Relaxed structures: P-3m1 HfTe2(0001) on Fm-3m Cu(100)

7 cells of HfTe2(0001) on 15 of Cu(100), with [1-540] along [03-5]; the film is strained by +2.1% and −1.8% in the plane and −0.1% along its normal. The learned potential PET-MAD placed the film on the substrate, for up to three pairs of terminations. DFT then relaxed up to 6 Å on each side of the interface, with the rest of the substrate held and the rest of the film rigid, and the same atoms of each slab alone.

The interface (105 Cu, 14 Hf and 28 Te atoms), relaxed in r2SCAN+rVV10:
147
Lattice="2.5239 10.0957 0 -10.0957 -2.5239 0 0 0 38.4" pbc="T T F"
Cu -7.572 -0.001 7.586
Cu -5.048 -0.001 7.586
Cu -2.524 -0.001 7.586
Cu -7.572 2.523 7.586
Cu -5.048 2.523 7.586
Cu -2.524 2.523 7.586
Cu 0 2.523 7.586
Cu -7.572 5.047 7.586
Cu -5.048 5.047 7.586
Cu -2.524 5.047 7.586
Cu 0 5.047 7.586
Cu -5.048 7.57 7.586
Cu -2.524 7.57 7.586
Cu 0 7.571 7.586
Cu 2.524 10.094 7.586
Cu -8.834 -1.263 9.304
Cu -6.311 -1.263 9.304
Cu -8.834 1.261 9.304
Cu -6.31 1.261 9.304
Cu -3.787 1.261 9.304
Cu -1.263 1.261 9.304
Cu -6.311 3.784 9.304
Cu -3.787 3.784 9.304
Cu -1.263 3.784 9.304
Cu -6.311 6.308 9.304
Cu -3.787 6.308 9.304
Cu -1.263 6.308 9.304
Cu 1.261 6.308 9.304
Cu -1.263 8.832 9.304
Cu 1.261 8.832 9.304
Cu -7.571 0.001 11.082
Cu -5.047 0.001 11.082
Cu -2.523 0.001 11.082
Cu 0.001 0.001 11.082
Cu -7.571 2.525 11.082
Cu -5.047 2.525 11.082
Cu -2.523 2.525 11.082
Cu 0.001 2.525 11.082
Cu -7.571 5.049 11.082
Cu -5.047 5.049 11.082
Cu -2.523 5.049 11.082
Cu 0.001 5.049 11.082
Cu -5.047 7.573 11.082
Cu -2.523 7.573 11.082
Cu 0.001 7.573 11.082
Cu -8.834 -1.262 12.836
Cu -6.31 -1.262 12.836
Cu -8.834 1.262 12.836
Cu -6.31 1.262 12.836
Cu -3.786 1.262 12.836
Cu -1.262 1.262 12.836
Cu -6.31 3.786 12.836
Cu -3.786 3.786 12.836
Cu -1.262 3.786 12.836
Cu -6.31 6.31 12.836
Cu -3.786 6.31 12.836
Cu -1.262 6.31 12.836
Cu 1.262 6.31 12.836
Cu -1.262 8.834 12.836
Cu 1.262 8.834 12.836
Cu -7.574 0 14.637
Cu -5.05 0.003 14.623
Cu -2.522 -0.004 14.625
Cu -7.57 2.522 14.642
Cu -5.062 2.529 14.626
Cu -2.515 2.521 14.618
Cu 0.005 2.521 14.639
Cu -2.532 5.049 14.621
Cu 0.01 5.046 14.628
Cu -7.571 5.055 14.638
Cu -5.053 5.051 14.631
Cu -7.564 7.562 14.636
Cu -5.05 7.583 14.637
Cu -2.529 7.572 14.621
Cu 0.003 7.563 14.631
Cu -6.295 -1.25 16.43
Cu -1.253 1.24 16.424
Cu -8.831 1.256 16.449
Cu -6.308 1.257 16.444
Cu -3.788 1.27 16.399
Cu -6.317 3.801 16.448
Cu -3.788 3.781 16.403
Cu -1.264 3.794 16.418
Cu -6.296 6.313 16.448
Cu -3.789 6.321 16.435
Cu -1.278 6.298 16.408
Cu 1.268 6.309 16.441
Cu -1.262 8.827 16.42
Cu 1.247 8.829 16.442
Cu -8.837 -1.263 16.459
Cu -2.517 2.521 18.13
Cu -7.561 -0.005 18.222
Cu -5.025 0.014 18.186
Cu -2.536 0.006 18.189
Cu -7.57 2.52 18.195
Cu -5.044 2.53 18.182
Cu -0.011 2.524 18.189
Cu -5.04 5.045 18.194
Cu -2.544 5.034 18.19
Cu -7.577 5.056 18.218
Cu -0.016 5.052 18.177
Cu -5.034 7.582 18.206
Cu -2.517 7.569 18.187
Cu -0.013 7.557 18.18
Cu 2.518 10.086 18.211
Te -6.978 -1.609 20.632
Te -3.719 0.533 20.601
Te -4.089 4.522 20.62
Te -7.657 6.308 20.644
Te -0.806 6.675 20.594
Te -7.338 2.35 20.721
Te -0.453 2.697 20.702
Hf -1.435 0.616 22.432
Hf -5.02 2.45 22.416
Hf -1.792 4.628 22.405
Hf -5.391 6.423 22.446
Hf -2.158 8.563 22.404
Hf -8.271 0.273 22.474
Hf 1.453 6.796 22.457
Te -5.959 0.369 24.14
Te -2.734 2.544 24.122
Te -6.339 4.338 24.145
Te 0.483 4.712 24.149
Te -3.093 6.507 24.139
Te -9.25 -1.8 24.166
Te 0.114 8.672 24.155
Te -6.94 -1.697 27.396
Te -3.695 0.466 27.396
Te -7.3 2.269 27.396
Te -0.45 2.63 27.396
Te -4.055 4.433 27.396
Te -7.661 6.235 27.396
Te -0.81 6.596 27.396
Hf -8.258 0.194 29.14
Hf -1.407 0.555 29.14
Hf -5.013 2.357 29.14
Hf -1.768 4.521 29.14
Hf -5.373 6.324 29.14
Hf 1.477 6.684 29.14
Hf -2.128 8.487 29.14
Te -9.217 -1.867 30.89
Te -5.972 0.296 30.89
Te -2.727 2.46 30.89
Te -6.332 4.263 30.89
Te 0.518 4.623 30.89
Te -3.087 6.426 30.89
Te 0.158 8.589 30.89

The strained slab of P-3m1 HfTe2(0001) alone (14 Hf and 28 Te atoms), relaxed in r2SCAN+rVV10:
42
Lattice="2.5239 10.0957 0 -10.0957 -2.5239 0 0 0 24" pbc="T T F"
Te -6.96 -1.629 6.852
Te -3.714 0.534 6.853
Te -7.32 2.338 6.853
Te -0.47 2.698 6.853
Te -4.075 4.5 6.853
Te -7.681 6.303 6.853
Te -0.829 6.664 6.853
Hf -8.273 0.267 8.603
Hf -1.421 0.628 8.604
Hf -5.028 2.426 8.602
Hf -1.784 4.593 8.603
Hf -5.39 6.394 8.602
Hf 1.462 6.758 8.606
Hf -2.144 8.556 8.601
Te -9.233 -1.795 10.348
Te -5.989 0.367 10.347
Te -2.744 2.532 10.348
Te -6.348 4.334 10.347
Te 0.501 4.694 10.348
Te -3.105 6.497 10.347
Te 0.139 8.662 10.348
Te -6.938 -1.707 13.654
Te -3.693 0.456 13.654
Te -7.299 2.259 13.654
Te -0.448 2.619 13.654
Te -4.053 4.422 13.654
Te -7.659 6.225 13.654
Te -0.808 6.586 13.654
Hf -8.256 0.184 15.398
Hf -1.405 0.544 15.398
Hf -5.011 2.347 15.398
Hf -1.766 4.511 15.398
Hf -5.371 6.313 15.398
Hf 1.479 6.674 15.398
Hf -2.126 8.477 15.398
Te -9.215 -1.877 17.148
Te -5.97 0.286 17.148
Te -2.725 2.45 17.148
Te -6.33 4.252 17.148
Te 0.52 4.613 17.148
Te -3.086 6.416 17.148
Te 0.16 8.579 17.148
